Relaxed point defects in DyPtBi (F-43m)

Each is one defect in a periodic cell, named by the atoms that it adds and removes. Nearby atoms may have rearranged, and its site needn't be the most stable one. Unless it was free, the lattice is the bulk crystal's, which may come from another functional.

One interstitial Be atom (BeBi27Dy27Pt27), relaxed in r2SCAN with the lattice free:
82
Lattice="10.0387 -0.0004 -10.0391 -10.0387 -10.0391 -0.0003 0 10.0388 -10.0388" pbc="T T T"
Dy 3.351 3.354 -20.064
Dy 10.017 10.019 -20.066
Pt 1.665 1.667 -18.402
Pt 5.016 5.018 -18.4
Pt 8.352 8.354 -18.401
Bi -0.012 -0.01 -16.728
Dy 3.339 -0.008 -16.73
Bi 3.341 3.343 -16.727
Bi 6.684 6.686 -16.733
Pt 1.664 -1.678 -15.058
Pt -1.681 1.666 -15.058
Pt 5.009 1.667 -15.058
Pt 1.665 5.011 -15.058
Pt 8.352 5.018 -15.065
Pt 5.016 8.353 -15.065
Bi -0.012 -3.348 -13.39
Dy 3.339 -3.35 -13.388
Bi -3.35 -0.01 -13.39
Dy -0.006 -0.004 -13.384
Bi 3.337 -0.007 -13.386
Dy 6.681 -0.008 -13.387
Bi -0.009 3.339 -13.386
Dy 3.335 3.337 -13.384
Bi 6.679 3.343 -13.39
Dy 10.017 3.352 -13.399
Bi 3.341 6.68 -13.39
Dy 6.684 6.686 -13.382
Dy 3.351 10.017 -13.401
Pt 1.665 -5.023 -11.713
Pt -1.681 -1.678 -11.714
Pt 5.009 -1.678 -11.713
Pt -5.029 1.666 -11.713
Pt 1.664 1.666 -11.713
Pt 8.356 1.666 -11.713
Pt -1.681 5.011 -11.712
Pt 5.009 5.011 -11.714
Pt 1.665 8.355 -11.714
Bi -0.019 -6.688 -10.029
Bi -3.355 -3.353 -10.038
Dy -0.01 -3.35 -10.039
Bi 3.341 -3.347 -10.037
Bi -6.691 -0.018 -10.029
Dy -3.352 -0.008 -10.039
Bi -0.009 -0.007 -10.04
Dy 3.335 -0.004 -10.043
Bi 6.679 -0.01 -10.037
Bi -3.35 3.343 -10.037
Dy -0.006 3.337 -10.043
Bi 3.337 3.339 -10.04
Dy 6.681 3.341 -10.039
Bi -0.012 6.681 -10.036
Dy 3.339 6.683 -10.039
Pt -1.692 -5.015 -8.356
Pt -5.017 -1.691 -8.356
Pt 1.665 -1.678 -8.369
Pt -1.681 1.667 -8.369
Pt 5.009 1.666 -8.369
Pt 1.664 5.011 -8.368
Bi -3.355 -6.697 -6.694
Dy -0.01 -6.698 -6.691
Bi -6.699 -3.353 -6.694
Dy -3.355 -3.353 -6.694
Bi -0.011 -3.353 -6.694
Dy 3.333 -3.353 -6.694
Bi -3.355 -0.009 -6.694
Dy -0.01 -0.008 -6.697
Bi 3.341 -0.01 -6.7
Dy 6.684 -0.002 -6.694
Dy -3.355 3.335 -6.694
Bi -0.012 3.343 -6.699
Dy 3.339 3.341 -6.697
Dy -0.004 6.686 -6.694
Pt -5.017 -5.015 -5.032
Pt -1.692 -1.691 -5.032
Pt 1.665 1.666 -5.024
Bi -6.691 -6.688 -3.359
Bi -0.019 -0.018 -3.359
Dy -3.352 -6.698 -3.349
Bi -3.355 -3.353 -3.35
Dy -0.01 -3.356 -3.349
Be -8.369 -8.372 -1.675
Dy -3.355 -3.353 -0.006
